Relaxed structures from a DFT study of an adatom of K on free-standing monolayer 2H-WS2

They can include metastable forms and reference structures, such as a clean host or a free molecule. Learned potentials proposed many of the starting structures, and made any amorphous part.

A slab (KS72W36, charge +1), relaxed in r2SCAN+rVV10:
109
Lattice="19.0199 0 0 -9.5099 16.4717 0 0 0 19" pbc="T T F"
S 0.001 1.83 6.633
S 3.173 1.831 6.625
S 6.341 1.831 6.619
S 9.511 1.831 6.616
S 12.681 1.831 6.619
S 15.849 1.831 6.625
S -1.586 4.574 6.622
S 1.587 4.574 6.622
S 4.757 4.574 6.619
S 7.926 4.575 6.616
S 11.095 4.575 6.616
S 14.264 4.575 6.619
S -3.171 7.319 6.616
S 0 7.319 6.617
S 3.172 7.319 6.616
S 6.342 7.319 6.616
S 9.51 7.319 6.616
S 12.679 7.32 6.616
S -4.756 10.065 6.616
S -1.585 10.065 6.614
S 1.586 10.065 6.614
S 4.757 10.065 6.616
S 7.927 10.064 6.619
S 11.094 10.064 6.62
S -6.341 12.81 6.622
S -3.171 12.812 6.617
S 0.001 12.812 6.614
S 3.172 12.812 6.616
S 6.342 12.81 6.621
S 9.511 12.808 6.625
S -7.924 15.555 6.633
S -4.755 15.558 6.622
S -1.585 15.558 6.616
S 1.586 15.558 6.616
S 4.756 15.558 6.621
S 7.926 15.556 6.633
W 0.001 -0.001 8.192
W 3.178 0.003 8.189
W 6.343 0.001 8.182
W 9.511 0 8.179
W 12.678 0.001 8.182
W 15.844 0.004 8.189
W 1.593 2.749 8.189
W 4.76 2.747 8.186
W 7.927 2.746 8.181
W 11.094 2.746 8.18
W 14.262 2.747 8.186
W 17.429 2.749 8.189
W -3.172 5.492 8.182
W 0.001 5.491 8.183
W 3.173 5.492 8.182
W 6.342 5.49 8.181
W 9.51 5.49 8.18
W 12.678 5.491 8.181
W -4.756 8.235 8.179
W -1.585 8.236 8.178
W 1.586 8.236 8.178
W 4.757 8.235 8.179
W 7.926 8.233 8.181
W 11.095 8.233 8.181
W -6.339 10.977 8.183
W -3.17 10.98 8.179
W 0.001 10.981 8.177
W 3.171 10.98 8.178
W 6.34 10.978 8.182
W 9.51 10.975 8.187
W -4.754 13.725 8.183
W -1.584 13.726 8.178
W 1.585 13.726 8.178
W 4.755 13.726 8.183
W 7.925 13.718 8.189
W 11.096 13.717 8.189
S 0.001 1.843 9.749
S 6.347 1.831 9.746
S 9.511 1.83 9.743
S 12.675 1.831 9.746
S -1.588 4.583 9.747
S 1.589 4.583 9.747
S 4.76 4.579 9.746
S 7.927 4.575 9.744
S 11.094 4.575 9.744
S 14.261 4.579 9.746
S -3.17 7.323 9.743
S 0 7.324 9.742
S 3.171 7.323 9.743
S 6.341 7.32 9.743
S 9.51 7.318 9.744
S 12.68 7.32 9.743
S -4.752 10.063 9.743
S -1.584 10.066 9.74
S 1.585 10.066 9.74
S 4.753 10.064 9.743
S 7.923 10.059 9.746
S 11.097 10.059 9.746
S -6.334 12.804 9.748
S -3.166 12.809 9.742
S 0.001 12.81 9.74
S 3.168 12.809 9.742
S 6.335 12.804 9.747
S -7.913 15.549 9.749
S 7.914 15.55 9.749
S -4.746 15.555 9.747
S -1.581 15.555 9.743
S 1.583 15.555 9.742
S 4.747 15.555 9.747
S 3.178 1.834 9.752
S 15.843 1.834 9.752
S 9.511 12.802 9.752
K -0.002 0.002 12.386

A slab (KS72W36, charge +1), relaxed in r2SCAN+rVV10:
109
Lattice="19.0199 0 0 -9.5099 16.4717 0 0 0 19" pbc="T T F"
S 0.001 1.83 6.612
S 3.172 1.83 6.61
S 6.341 1.83 6.605
S 9.511 1.83 6.603
S 12.68 1.83 6.605
S 15.849 1.83 6.609
S -1.585 4.574 6.607
S 1.586 4.574 6.607
S 4.756 4.574 6.605
S 7.926 4.574 6.603
S 11.095 4.574 6.603
S 14.264 4.575 6.604
S -3.171 7.32 6.604
S 0 7.32 6.603
S 3.171 7.32 6.604
S 6.341 7.319 6.604
S 9.51 7.319 6.605
S 12.679 7.32 6.605
S -4.757 10.066 6.607
S -1.586 10.067 6.603
S 1.586 10.066 6.603
S 4.757 10.066 6.606
S 7.926 10.063 6.609
S 11.094 10.063 6.61
S -6.34 12.811 6.612
S -3.171 12.813 6.607
S 0 12.812 6.604
S 3.172 12.812 6.606
S 6.341 12.811 6.612
S 9.511 12.808 6.619
S -7.922 15.557 6.619
S -4.754 15.558 6.61
S -1.585 15.557 6.605
S 1.586 15.557 6.604
S 4.755 15.558 6.609
S 7.923 15.558 6.618
W 0 0.005 8.176
W 3.179 0.005 8.177
W 6.344 0.001 8.171
W 9.511 0.001 8.167
W 12.678 0.001 8.17
W 15.842 0.005 8.176
W -1.587 2.747 8.173
W 1.588 2.746 8.173
W 4.758 2.747 8.171
W 7.927 2.745 8.167
W 11.094 2.745 8.167
W 14.263 2.747 8.17
W -3.171 5.491 8.168
W 0 5.491 8.168
W 3.172 5.491 8.168
W 6.342 5.489 8.167
W 9.51 5.488 8.167
W 12.679 5.489 8.167
W -4.755 8.234 8.168
W -1.585 8.236 8.166
W 1.586 8.236 8.166
W 4.756 8.234 8.168
W 7.925 8.231 8.17
W 11.095 8.231 8.17
W -6.34 10.978 8.173
W -3.17 10.981 8.168
W 0 10.981 8.166
W 3.17 10.981 8.168
W 6.34 10.978 8.173
W 9.51 10.97 8.176
W -7.92 13.723 8.176
W -4.752 13.727 8.174
W -1.584 13.727 8.168
W 1.585 13.727 8.168
W 4.753 13.727 8.173
W 7.921 13.724 8.176
S 0 1.837 9.738
S 3.176 1.837 9.737
S 6.345 1.832 9.733
S 9.511 1.83 9.73
S 12.677 1.832 9.732
S 15.845 1.837 9.736
S -1.586 4.58 9.732
S 1.587 4.58 9.732
S 4.757 4.578 9.732
S 7.926 4.574 9.73
S 11.095 4.574 9.73
S 14.263 4.578 9.731
S -3.169 7.321 9.73
S 0 7.322 9.729
S 3.17 7.321 9.73
S 6.339 7.317 9.731
S 9.51 7.315 9.732
S 12.681 7.317 9.731
S -4.752 10.062 9.732
S -1.584 10.065 9.73
S 1.584 10.065 9.729
S 4.752 10.063 9.732
S 7.922 10.056 9.736
S 11.098 10.056 9.736
S -6.333 12.807 9.738
S -3.165 12.81 9.733
S 0.001 12.811 9.73
S 3.166 12.81 9.732
S 6.334 12.807 9.737
S 9.51 12.801 9.735
S -7.916 15.561 9.735
S -4.745 15.558 9.737
S -1.581 15.557 9.732
S 1.583 15.557 9.731
S 4.747 15.558 9.736
S 7.917 15.561 9.736
K 9.514 14.637 12.397

A slab (KS72W36, net moment 1 μB), relaxed in r2SCAN+rVV10:
109
Lattice="19.0199 0 0 -9.5099 16.4717 0 0 0 19" pbc="T T F"
S 0.001 1.834 6.689
S 3.175 1.834 6.686
S 6.344 1.832 6.686
S 9.511 1.831 6.685
S 12.679 1.831 6.686
S 15.848 1.835 6.687
S -1.584 4.576 6.687
S 1.587 4.577 6.688
S 4.757 4.577 6.686
S 7.927 4.575 6.685
S 11.097 4.576 6.685
S 14.265 4.577 6.686
S -3.168 7.322 6.686
S 0.001 7.321 6.687
S 3.171 7.321 6.686
S 6.341 7.32 6.686
S 9.511 7.319 6.686
S 12.682 7.319 6.686
S -4.754 10.066 6.687
S -1.583 10.066 6.687
S 1.587 10.066 6.686
S 4.755 10.065 6.688
S 7.925 10.061 6.687
S 11.099 10.062 6.687
S -6.335 12.809 6.689
S -3.167 12.812 6.688
S 0.001 12.812 6.686
S 3.17 12.811 6.687
S 6.339 12.81 6.688
S 9.51 12.807 6.693
S -7.919 15.56 6.693
S -4.749 15.559 6.686
S -1.582 15.556 6.686
S 1.585 15.558 6.686
S 4.75 15.558 6.687
S 7.922 15.558 6.692
W 0 0.008 8.246
W 3.185 0.008 8.247
W 6.346 0.002 8.247
W 9.511 0.002 8.246
W 12.676 0.003 8.247
W 15.839 0.008 8.247
W -1.586 2.748 8.249
W 1.59 2.748 8.249
W 4.76 2.749 8.247
W 7.928 2.747 8.246
W 11.095 2.746 8.246
W 14.262 2.748 8.248
W -3.169 5.492 8.247
W 0.001 5.492 8.248
W 3.173 5.492 8.247
W 6.343 5.49 8.247
W 9.511 5.489 8.246
W 12.68 5.49 8.247
W -4.753 8.235 8.247
W -1.583 8.236 8.247
W 1.587 8.236 8.247
W 4.756 8.234 8.247
W 7.926 8.231 8.247
W 11.097 8.232 8.248
W -6.338 10.978 8.249
W -3.168 10.98 8.248
W 0.002 10.981 8.247
W 3.17 10.981 8.247
W 6.34 10.979 8.249
W 9.512 10.967 8.247
W -7.918 13.722 8.246
W -4.75 13.729 8.249
W -1.582 13.727 8.247
W 1.585 13.728 8.247
W 4.753 13.726 8.249
W 7.919 13.723 8.246
S 0.001 1.837 9.809
S 3.178 1.836 9.809
S 6.346 1.833 9.807
S 9.511 1.832 9.807
S 12.677 1.832 9.808
S 15.846 1.838 9.808
S -1.585 4.578 9.808
S 1.588 4.579 9.808
S 4.758 4.578 9.808
S 7.927 4.575 9.807
S 11.096 4.576 9.807
S 14.264 4.578 9.807
S -3.168 7.322 9.808
S 0.001 7.322 9.808
S 3.171 7.321 9.808
S 6.341 7.319 9.808
S 9.511 7.317 9.808
S 12.683 7.318 9.807
S -4.752 10.064 9.808
S -1.583 10.065 9.808
S 1.586 10.066 9.808
S 4.753 10.064 9.808
S 7.924 10.057 9.808
S 11.1 10.058 9.809
S -6.333 12.808 9.809
S -3.165 12.811 9.808
S 0.001 12.812 9.808
S 3.168 12.81 9.808
S 6.336 12.809 9.81
S 9.51 12.797 9.798
S -7.91 15.565 9.797
S -4.745 15.559 9.809
S -1.581 15.557 9.808
S 1.584 15.558 9.808
S 4.747 15.559 9.807
S 7.913 15.563 9.798
K 9.516 14.643 12.315

A slab (KS72W36, net moment 1 μB), relaxed in r2SCAN+rVV10:
109
Lattice="19.0199 0 0 -9.5099 16.4717 0 0 0 19" pbc="T T F"
S 0.001 1.833 6.705
S 3.177 1.832 6.695
S 6.344 1.831 6.696
S 9.511 1.831 6.694
S 12.679 1.831 6.696
S 15.846 1.833 6.695
S -1.588 4.577 6.694
S 1.589 4.578 6.694
S 4.758 4.576 6.695
S 7.926 4.574 6.694
S 11.095 4.575 6.694
S 14.262 4.577 6.695
S -3.171 7.322 6.692
S 0 7.322 6.692
S 3.171 7.321 6.692
S 6.342 7.319 6.693
S 9.51 7.318 6.694
S 12.678 7.319 6.693
S -4.755 10.065 6.692
S -1.585 10.066 6.691
S 1.586 10.066 6.691
S 4.755 10.065 6.692
S 7.925 10.061 6.695
S 11.095 10.062 6.696
S -6.339 12.806 6.695
S -3.169 12.811 6.694
S 0.001 12.812 6.691
S 3.17 12.811 6.693
S 6.34 12.807 6.694
S 9.51 12.804 6.695
S -7.921 15.554 6.705
S -4.751 15.557 6.695
S -1.583 15.556 6.693
S 1.585 15.557 6.693
S 4.753 15.558 6.695
S 7.924 15.554 6.705
W 0.001 -0.001 8.259
W 3.183 0.007 8.257
W 6.345 -0.001 8.256
W 9.511 0 8.254
W 12.677 -0.001 8.255
W 15.841 0.007 8.256
W 4.76 2.747 8.258
W 7.928 2.746 8.256
W 11.094 2.746 8.256
W 14.263 2.747 8.258
W 1.599 2.751 8.255
W 17.424 2.752 8.256
W -3.172 5.494 8.254
W 0 5.493 8.253
W 3.173 5.494 8.254
W 6.343 5.49 8.255
W 9.51 5.489 8.255
W 12.677 5.491 8.255
W -4.756 8.235 8.254
W -1.585 8.237 8.252
W 1.586 8.237 8.252
W 4.756 8.235 8.253
W 7.925 8.231 8.255
W 11.094 8.232 8.255
W -6.338 10.976 8.255
W -3.169 10.98 8.253
W 0.001 10.981 8.252
W 3.17 10.98 8.252
W 6.338 10.977 8.254
W 9.51 10.975 8.258
W -4.753 13.725 8.255
W -1.583 13.726 8.253
W 1.585 13.727 8.253
W 4.755 13.725 8.254
W 7.926 13.712 8.256
W 11.095 13.712 8.256
S 0.002 1.85 9.807
S 3.178 1.834 9.82
S 6.347 1.83 9.816
S 9.511 1.83 9.816
S 12.676 1.829 9.816
S 15.845 1.834 9.819
S -1.588 4.583 9.814
S 1.589 4.583 9.814
S 4.758 4.58 9.816
S 7.926 4.575 9.816
S 11.095 4.575 9.816
S 14.262 4.58 9.815
S -3.17 7.324 9.814
S 0 7.324 9.812
S 3.17 7.323 9.813
S 6.34 7.319 9.815
S 9.51 7.318 9.816
S 12.68 7.32 9.815
S -4.753 10.064 9.814
S -1.584 10.066 9.813
S 1.585 10.066 9.812
S 4.752 10.064 9.814
S 7.922 10.059 9.816
S 11.097 10.06 9.816
S -6.335 12.803 9.815
S -3.166 12.809 9.813
S 0.001 12.811 9.813
S 3.168 12.809 9.813
S 6.336 12.804 9.815
S 9.51 12.803 9.819
S -7.908 15.547 9.807
S 7.91 15.546 9.807
S -4.747 15.555 9.816
S -1.581 15.554 9.815
S 1.584 15.555 9.815
S 4.749 15.556 9.815
K 0 0.005 12.309

A slab (KS72W36, charge +1), relaxed in HSE06:
109
Lattice="18.9535 0 0 -9.4768 16.4142 0 0 0 19" pbc="T T F"
S 0 1.823 6.59
S 3.161 1.823 6.588
S 6.319 1.824 6.584
S 9.477 1.824 6.582
S 12.636 1.824 6.584
S 15.793 1.823 6.589
S -1.58 4.558 6.584
S 1.58 4.558 6.584
S 4.74 4.559 6.583
S 7.898 4.559 6.582
S 11.056 4.559 6.582
S 14.214 4.559 6.583
S -3.16 7.295 6.581
S 0 7.294 6.581
S 3.16 7.295 6.581
S 6.319 7.294 6.583
S 9.477 7.294 6.584
S 12.635 7.295 6.583
S -4.74 10.031 6.584
S -1.58 10.032 6.581
S 1.58 10.032 6.581
S 4.74 10.031 6.585
S 7.898 10.029 6.588
S 11.055 10.029 6.588
S -6.318 12.767 6.591
S -3.16 12.768 6.585
S 0 12.768 6.582
S 3.16 12.768 6.585
S 6.318 12.767 6.591
S 9.477 12.764 6.597
S -7.895 15.504 6.597
S -4.738 15.504 6.589
S -1.579 15.503 6.584
S 1.58 15.503 6.584
S 4.738 15.504 6.589
S 7.895 15.504 6.597
W 6.321 0.001 8.145
W 9.477 0.001 8.142
W 12.633 0.001 8.145
W -1.581 2.737 8.147
W 1.582 2.737 8.147
W 4.741 2.737 8.144
W 7.899 2.736 8.141
W 11.056 2.736 8.141
W 14.213 2.737 8.144
W -3.16 5.472 8.141
W 0 5.472 8.141
W 3.16 5.472 8.141
W 6.319 5.47 8.141
W 9.477 5.47 8.141
W 12.635 5.471 8.141
W -4.738 8.206 8.141
W -1.58 8.207 8.139
W 1.58 8.207 8.139
W 4.739 8.206 8.141
W 7.897 8.203 8.144
W 11.057 8.204 8.144
W -6.318 10.94 8.147
W -3.159 10.943 8.141
W 0 10.943 8.139
W 3.159 10.943 8.142
W 6.318 10.94 8.147
W -4.736 13.679 8.147
W -1.578 13.679 8.142
W 1.579 13.679 8.142
W 4.736 13.679 8.148
W 0 0.005 8.151
W 3.167 0.005 8.151
W 15.787 0.004 8.152
W 9.477 10.933 8.151
W -7.893 13.676 8.15
W 7.893 13.676 8.15
S 0 1.832 9.706
S 3.165 1.832 9.705
S 6.322 1.826 9.702
S 9.477 1.824 9.7
S 12.632 1.826 9.702
S 15.79 1.832 9.705
S -1.58 4.564 9.7
S 1.581 4.564 9.7
S 4.74 4.562 9.7
S 7.898 4.559 9.699
S 11.056 4.559 9.699
S 14.214 4.562 9.7
S -3.158 7.296 9.698
S 0 7.296 9.697
S 3.158 7.295 9.698
S 6.316 7.292 9.7
S 9.477 7.29 9.701
S 12.638 7.292 9.7
S -4.735 10.027 9.701
S -1.578 10.03 9.698
S 1.578 10.03 9.698
S 4.735 10.027 9.701
S 7.894 10.022 9.705
S 11.06 10.022 9.705
S -6.311 12.762 9.706
S -3.154 12.765 9.701
S 0 12.765 9.699
S 3.154 12.765 9.702
S 6.311 12.762 9.706
S 9.477 12.758 9.705
S -7.89 15.506 9.705
S -4.729 15.503 9.706
S -1.576 15.502 9.701
S 1.577 15.502 9.701
S 4.729 15.503 9.706
S 7.891 15.506 9.706
K 9.478 14.591 12.419

A slab (KS72W36, net moment 1 μB), relaxed in HSE06:
109
Lattice="18.9535 0 0 -9.4768 16.4142 0 0 0 19" pbc="T T F"
S 0 1.827 6.679
S 3.163 1.826 6.677
S 6.32 1.826 6.676
S 9.477 1.824 6.675
S 12.635 1.824 6.676
S 15.792 1.828 6.678
S -1.58 4.56 6.677
S 1.581 4.561 6.677
S 4.739 4.561 6.675
S 7.899 4.559 6.675
S 11.057 4.56 6.675
S 14.214 4.56 6.676
S -3.158 7.296 6.675
S -0.001 7.295 6.675
S 3.159 7.295 6.675
S 6.318 7.294 6.675
S 9.476 7.293 6.676
S 12.637 7.293 6.676
S -4.739 10.03 6.677
S -1.579 10.03 6.676
S 1.58 10.032 6.675
S 4.737 10.03 6.677
S 7.896 10.025 6.678
S 11.058 10.027 6.677
S -6.314 12.764 6.68
S -3.157 12.768 6.677
S 0 12.767 6.675
S 3.158 12.766 6.677
S 6.315 12.765 6.679
S 9.475 12.761 6.684
S -7.892 15.506 6.685
S -4.734 15.504 6.677
S -1.577 15.502 6.676
S 1.579 15.504 6.676
S 4.733 15.503 6.678
S 7.893 15.504 6.684
W -0.001 0.007 8.233
W 3.172 0.007 8.234
W 6.322 0.001 8.233
W 9.477 0.001 8.232
W 12.631 0.002 8.233
W 15.784 0.007 8.234
W -1.581 2.739 8.234
W 1.583 2.738 8.234
W 4.742 2.739 8.233
W 7.899 2.737 8.231
W 11.056 2.736 8.231
W 14.211 2.738 8.233
W -3.159 5.473 8.232
W -0.001 5.473 8.232
W 3.161 5.473 8.232
W 6.319 5.471 8.231
W 9.477 5.47 8.231
W 12.635 5.471 8.232
W -4.737 8.206 8.232
W -1.579 8.207 8.231
W 1.58 8.207 8.231
W 4.738 8.205 8.232
W 7.896 8.202 8.233
W 11.057 8.203 8.233
W -3.158 10.942 8.232
W 0 10.943 8.231
W 3.157 10.942 8.232
W 6.316 10.94 8.234
W 9.477 10.928 8.234
W 12.636 10.938 8.234
W -7.892 13.675 8.233
W -4.734 13.681 8.234
W -1.578 13.679 8.232
W 1.578 13.679 8.232
W 4.735 13.678 8.234
W 7.89 13.675 8.233
S 0 1.831 9.789
S 3.166 1.83 9.789
S 6.322 1.827 9.788
S 9.477 1.825 9.788
S 12.633 1.825 9.789
S 15.79 1.832 9.789
S -1.58 4.563 9.788
S 1.581 4.564 9.787
S 4.74 4.562 9.788
S 7.899 4.558 9.788
S 11.056 4.56 9.788
S 14.213 4.562 9.788
S -3.158 7.296 9.787
S -0.001 7.297 9.787
S 3.159 7.295 9.787
S 6.317 7.293 9.788
S 9.476 7.291 9.788
S 12.638 7.292 9.788
S -4.736 10.028 9.788
S -1.578 10.03 9.787
S 1.579 10.031 9.787
S 4.734 10.028 9.788
S 7.894 10.021 9.789
S 11.06 10.022 9.79
S -6.311 12.762 9.789
S -3.155 12.766 9.788
S 0 12.766 9.787
S 3.155 12.765 9.788
S 6.312 12.763 9.79
S 9.475 12.753 9.78
S -7.885 15.51 9.779
S -4.729 15.504 9.79
S -1.576 15.502 9.788
S 1.577 15.503 9.788
S 4.729 15.503 9.788
S 7.886 15.508 9.781
K 9.484 14.589 12.325

A slab (KS72W36, charge -1), relaxed in r2SCAN+rVV10:
109
Lattice="19.0199 0 0 -9.5099 16.4717 0 0 0 19" pbc="T T F"
S 3.181 1.834 6.744
S 9.512 1.83 6.749
S 12.678 1.831 6.75
S 15.844 1.834 6.743
S -1.585 4.58 6.747
S 1.591 4.58 6.747
S -3.169 7.321 6.748
S 0.003 7.322 6.747
S 3.174 7.321 6.748
S 6.344 7.318 6.75
S 12.681 7.318 6.749
S -4.751 10.062 6.749
S -1.582 10.064 6.748
S 1.587 10.064 6.748
S 4.756 10.062 6.749
S -6.334 12.804 6.746
S -3.165 12.808 6.747
S 0.002 12.809 6.747
S 3.17 12.808 6.747
S 6.339 12.803 6.745
S 9.512 12.8 6.744
S -4.746 15.555 6.747
S -1.58 15.555 6.749
S 1.585 15.555 6.749
S 4.75 15.554 6.747
S 0.002 1.834 6.752
S 6.347 1.831 6.75
S 4.762 4.576 6.752
S 7.929 4.574 6.752
S 11.096 4.574 6.752
S 14.264 4.576 6.751
S 9.513 7.317 6.751
S 7.928 10.059 6.751
S 11.097 10.059 6.751
S -7.918 15.553 6.754
S 7.923 15.552 6.753
W 0.002 0 8.303
W 3.187 0.009 8.302
W 6.347 0 8.307
W 9.513 0.001 8.308
W 12.677 0 8.306
W 15.838 0.008 8.301
W 4.761 2.744 8.31
W 7.931 2.744 8.31
W 11.094 2.744 8.309
W 14.264 2.744 8.309
W 1.602 2.751 8.302
W 17.423 2.751 8.302
W -3.17 5.493 8.307
W 0.003 5.495 8.305
W 3.175 5.494 8.307
W 6.346 5.492 8.31
W 9.513 5.49 8.31
W 12.68 5.492 8.309
W -4.754 8.232 8.308
W -1.582 8.234 8.306
W 1.587 8.234 8.306
W 4.759 8.233 8.308
W 7.927 8.23 8.31
W 11.098 8.23 8.31
W -6.336 10.976 8.307
W -3.166 10.98 8.306
W 0.003 10.98 8.306
W 3.172 10.98 8.306
W 6.34 10.976 8.307
W 9.513 10.976 8.309
W -4.749 13.722 8.305
W -1.582 13.723 8.306
W 1.587 13.723 8.306
W 4.754 13.721 8.304
W 7.927 13.707 8.301
W 11.097 13.706 8.302
S 0.002 1.852 9.846
S -7.902 15.543 9.845
S 7.907 15.543 9.844
S 3.178 1.832 9.866
S 6.347 1.829 9.867
S 9.513 1.828 9.868
S 12.678 1.829 9.866
S 15.847 1.832 9.866
S -1.585 4.581 9.861
S 1.591 4.58 9.862
S 4.76 4.577 9.866
S 7.929 4.574 9.869
S 11.097 4.574 9.868
S 14.266 4.577 9.866
S -3.167 7.321 9.865
S 0.003 7.322 9.864
S 3.173 7.322 9.866
S 6.342 7.319 9.868
S 9.513 7.318 9.869
S 12.683 7.319 9.868
S -4.75 10.063 9.865
S -1.582 10.065 9.864
S 1.587 10.064 9.864
S 4.755 10.063 9.865
S 7.925 10.06 9.865
S 11.099 10.06 9.866
S -6.333 12.804 9.863
S -3.165 12.809 9.864
S 0.003 12.809 9.865
S 3.17 12.809 9.864
S 6.338 12.804 9.862
S 9.512 12.804 9.866
S -4.745 15.554 9.862
S -1.58 15.554 9.864
S 1.585 15.553 9.864
S 4.75 15.553 9.861
K -9.509 16.468 12.257

A slab (KS72W36, charge -1), relaxed in r2SCAN+rVV10:
109
Lattice="19.0199 0 0 -9.5099 16.4717 0 0 0 19" pbc="T T F"
S 0.002 1.834 6.746
S 3.176 1.835 6.745
S 6.345 1.829 6.745
S 9.512 1.829 6.746
S 12.679 1.829 6.746
S 15.847 1.836 6.745
S -1.584 4.576 6.748
S 1.587 4.577 6.748
S 4.758 4.576 6.746
S 7.928 4.573 6.745
S 11.097 4.573 6.745
S 14.266 4.576 6.746
S -3.167 7.319 6.747
S 0.002 7.319 6.749
S 3.171 7.319 6.747
S 6.34 7.316 6.747
S 9.512 7.315 6.745
S 12.684 7.316 6.746
S -4.751 10.062 6.748
S -1.582 10.063 6.748
S 1.586 10.063 6.748
S 4.755 10.062 6.748
S 7.923 10.056 6.744
S 11.101 10.056 6.743
S -6.333 12.806 6.746
S -3.165 12.808 6.749
S 0.002 12.808 6.747
S 3.169 12.808 6.749
S 6.336 12.806 6.746
S -7.917 15.558 6.749
S -4.744 15.555 6.743
S -1.58 15.554 6.746
S 1.585 15.554 6.746
S 4.748 15.555 6.744
S 7.921 15.558 6.748
S 9.512 12.803 6.75
W 0.001 0.008 8.299
W 3.19 0.006 8.299
W 6.347 0 8.304
W 9.512 -0.001 8.304
W 12.676 0 8.305
W 15.835 0.007 8.3
W -1.585 2.747 8.306
W 1.589 2.747 8.305
W 4.762 2.747 8.304
W 7.928 2.744 8.304
W 11.096 2.744 8.304
W 14.262 2.747 8.305
W -3.169 5.49 8.306
W 0.002 5.49 8.307
W 3.173 5.49 8.306
W 6.343 5.487 8.304
W 9.512 5.487 8.304
W 12.681 5.487 8.304
W -4.751 8.232 8.305
W -1.583 8.234 8.307
W 1.588 8.234 8.307
W 4.755 8.232 8.306
W 7.927 8.228 8.304
W 11.097 8.228 8.304
W -6.337 10.975 8.305
W -3.166 10.977 8.306
W 0.002 10.979 8.307
W 3.17 10.977 8.307
W 6.34 10.975 8.305
W 9.512 10.958 8.299
W -7.913 13.719 8.299
W -4.75 13.725 8.305
W -1.58 13.724 8.305
W 1.584 13.725 8.306
W 4.754 13.725 8.306
W 7.917 13.72 8.299
S 9.512 12.787 9.842
S -7.904 15.565 9.843
S 7.909 15.565 9.844
S 0.002 1.834 9.862
S 3.179 1.834 9.86
S 6.346 1.83 9.862
S 9.512 1.829 9.862
S 12.678 1.83 9.863
S 15.845 1.835 9.861
S -1.584 4.576 9.864
S 1.588 4.576 9.864
S 4.759 4.575 9.863
S 7.928 4.573 9.863
S 11.096 4.573 9.863
S 14.265 4.575 9.864
S -3.168 7.319 9.865
S 0.002 7.319 9.864
S 3.172 7.318 9.865
S 6.341 7.316 9.862
S 9.512 7.314 9.862
S 12.683 7.316 9.862
S -4.752 10.061 9.863
S -1.582 10.063 9.865
S 1.586 10.063 9.865
S 4.755 10.061 9.864
S 7.924 10.055 9.861
S 11.1 10.055 9.861
S -6.333 12.806 9.862
S -3.165 12.809 9.862
S 0.002 12.809 9.865
S 3.169 12.809 9.863
S 6.337 12.806 9.862
S -4.743 15.557 9.861
S -1.58 15.555 9.863
S 1.584 15.555 9.864
S 4.748 15.557 9.862
K 9.516 14.631 12.257

A slab (KS72W36, charge -1, net moment 2 μB), relaxed in r2SCAN+rVV10:
109
Lattice="19.0199 0 0 -9.5099 16.4717 0 0 0 19" pbc="T T F"
S 3.18 1.834 6.745
S 9.511 1.83 6.75
S 15.842 1.834 6.744
S -1.587 4.58 6.747
S 1.59 4.58 6.747
S -3.171 7.322 6.748
S 0.001 7.323 6.747
S 3.173 7.322 6.749
S 6.342 7.319 6.75
S 12.68 7.319 6.749
S -4.753 10.062 6.749
S -1.584 10.065 6.748
S 1.586 10.065 6.748
S 4.755 10.062 6.749
S -6.335 12.804 6.747
S -3.167 12.809 6.747
S 0.001 12.81 6.748
S 3.169 12.809 6.748
S 6.337 12.804 6.747
S 9.511 12.8 6.745
S -4.747 15.555 6.747
S -1.581 15.555 6.749
S 1.583 15.555 6.749
S 4.749 15.554 6.748
S 0.001 1.834 6.753
S 6.345 1.832 6.751
S 12.677 1.831 6.751
S 4.76 4.576 6.752
S 7.927 4.575 6.752
S 11.095 4.575 6.752
S 14.262 4.576 6.751
S 9.511 7.318 6.751
S 7.926 10.06 6.752
S 11.096 10.06 6.751
S -7.92 15.553 6.754
S 7.922 15.552 6.754
W 0 0.001 8.303
W 3.186 0.009 8.302
W 6.346 0 8.307
W 9.511 0.001 8.308
W 12.676 0 8.307
W 15.837 0.009 8.302
W 4.76 2.745 8.31
W 7.929 2.744 8.31
W 11.093 2.744 8.31
W 14.262 2.745 8.31
W 1.6 2.751 8.302
W 17.421 2.75 8.301
W -3.172 5.494 8.307
W 0.002 5.495 8.305
W 3.174 5.495 8.307
W 6.344 5.492 8.31
W 9.511 5.49 8.311
W 12.679 5.492 8.31
W -1.583 8.235 8.306
W 1.586 8.235 8.306
W 4.758 8.233 8.308
W 7.926 8.23 8.31
W 11.097 8.23 8.31
W 14.264 8.232 8.308
W -6.337 10.976 8.307
W -3.167 10.981 8.306
W 0.001 10.981 8.306
W 3.17 10.981 8.307
W 6.339 10.976 8.307
W 9.512 10.976 8.309
W -4.75 13.722 8.305
W -1.583 13.723 8.306
W 1.586 13.723 8.307
W 4.752 13.721 8.306
W 7.926 13.706 8.302
W 11.096 13.706 8.302
S 0.001 1.852 9.845
S -7.905 15.544 9.845
S 7.907 15.543 9.845
S 3.176 1.833 9.866
S 6.346 1.829 9.867
S 9.511 1.829 9.869
S 12.677 1.829 9.867
S 15.846 1.832 9.866
S -1.586 4.581 9.861
S 1.589 4.581 9.861
S 4.758 4.577 9.866
S 7.927 4.574 9.869
S 11.095 4.574 9.868
S 14.264 4.578 9.866
S -3.169 7.322 9.865
S 0.001 7.322 9.864
S 3.171 7.322 9.865
S 6.341 7.32 9.869
S 9.511 7.318 9.869
S 12.681 7.32 9.868
S -4.752 10.063 9.865
S -1.583 10.065 9.864
S 1.585 10.065 9.864
S 4.754 10.063 9.865
S 7.925 10.06 9.866
S 11.098 10.06 9.866
S -6.334 12.804 9.862
S -3.167 12.809 9.864
S 0.001 12.809 9.865
S 3.169 12.809 9.865
S 6.336 12.804 9.863
S 9.511 12.803 9.866
S -4.747 15.554 9.862
S -1.582 15.554 9.865
S 1.584 15.554 9.865
S 4.749 15.554 9.862
K -0.001 0.003 12.256
